Relaxed surfaces of Ca3YNi8 (R3m)

Miller indices refer to the conventional cell with roughly a = 5.1 Å, c = 24.9 Å. A slab's termination, or an adsorbate's site, needn't be the most stable one. Unless it was free, the lattice is the bulk crystal's, which may come from another functional.

A (0001) slab (6 Ca, 16 Ni and 2 Y atoms, net moment 3.7 μB), relaxed in r2SCAN with the first 10 atoms held:
24
Lattice="5.0353 0 0 -2.5177 4.3607 0 0 0 31.2532" pbc="T T F"
Ca 0 0 12.331
Ni -1.248 2.187 13.787
Ni 1.248 2.187 13.787
Ni 0 4.348 13.787
Ca 0 0 15.383
Ni 0 2.907 15.871
Ca 2.518 1.454 16.33
Ni 0 1.466 17.954
Ni -1.248 3.628 17.954
Ni 1.248 3.628 17.954
Ca 0 2.907 7.797
Ni 0 0 7.99
Ni 1.28 0.739 9.758
Ni 3.756 0.739 9.758
Ni 2.518 2.883 9.758
Y 0 2.907 11.161
Ni 2.518 1.454 11.788
Y 2.518 1.454 19.441
Ni 0 0 19.981
Ca 0 2.907 20.56
Ni 1.264 0.73 21.975
Ni 3.771 0.73 21.975
Ni 2.518 2.901 21.975
Ca 0 2.907 23.679

A (10-11) slab (9 Ca, 24 Ni and 3 Y atoms, net moment 4.3 μB), relaxed in r2SCAN with the first 12 atoms held:
36
Lattice="5.0353 0 0 -2.5177 8.3482 0 0 0 27.3815" pbc="T T F"
Ca 2.518 3.766 11.944
Ni 0 2.197 12.234
Ni -1.248 6.426 12.218
Ni 1.248 6.426 12.218
Ca 2.518 0.76 12.475
Ni 0 4.499 13.29
Y 2.518 8.274 14.099
Ni 0 6.802 14.347
Ni 1.248 2.573 14.363
Ni 3.787 2.573 14.363
Ca 2.518 5.204 14.642
Ni 2.518 0.705 15.437
Ca 0 3.16 7.333
Ca 2.518 8.072 7.52
Ni 2.518 1.524 8.096
Ni -1.257 5.597 8.203
Ni 1.257 5.597 8.203
Ni 2.518 3.693 9.008
Y 0 7.582 9.746
Ni 1.206 1.793 10.025
Ni 3.83 1.793 10.025
Ni 2.518 6.096 10.142
Ca 0 4.413 10.352
Ni 2.518 8.304 11.121
Ca 0 4.602 16.332
Ni 2.518 2.94 16.466
Ni -1.234 7.193 16.538
Ni 1.234 7.193 16.538
Ca 0 1.516 16.702
Ni 2.518 5.308 17.709
Y 2.518 0.719 18.5
Ni 1.296 3.32 18.509
Ni 3.739 3.32 18.509
Ni 2.518 7.578 18.516
Ni 0 1.475 19.384
Ca 0 5.718 19.44

A (10-14) slab (9 Ca, 24 Ni and 3 Y atoms, net moment 4.3 μB), relaxed in r2SCAN with the first 16 atoms held:
36
Lattice="5.0353 0 0 0 10.069 0 0 0 25.9582" pbc="T T F"
Ni 1.27 5.015 11.188
Ni 3.766 5.015 11.188
Ni 1.248 9.996 11.21
Ni 3.787 9.996 11.21
Ca 0 2.492 12.074
Y 0 7.489 12.101
Ni 2.518 1.197 13.006
Ni 2.518 3.73 12.979
Ni 2.518 6.264 12.952
Ni 2.518 8.765 12.979
Ca 0 0.001 13.836
Ca 0 4.944 13.901
Ni 1.248 7.533 14.748
Ni 3.787 7.533 14.748
Ni 1.27 2.445 14.77
Ni 3.766 2.445 14.77
Ni 1.235 7.422 7.898
Ni 3.8 7.422 7.898
Ca 2.518 10.024 8.075
Y 2.518 5.05 8.401
Ni 0 8.828 9.442
Ni 0 3.709 9.534
Ni 0 6.159 9.472
Ni 0 1.206 9.56
Ca 2.518 2.4 10.317
Ca 2.518 7.615 10.281
Ca 2.518 5.003 15.644
Y 2.518 10.012 15.693
Ni 0 3.751 16.401
Ni 0 6.229 16.39
Ni 0 1.311 16.501
Ni 0 8.666 16.496
Ca 2.518 2.528 17.839
Ca 2.518 7.45 17.866
Ni 1.242 10.02 18.013
Ni 3.794 10.02 18.013
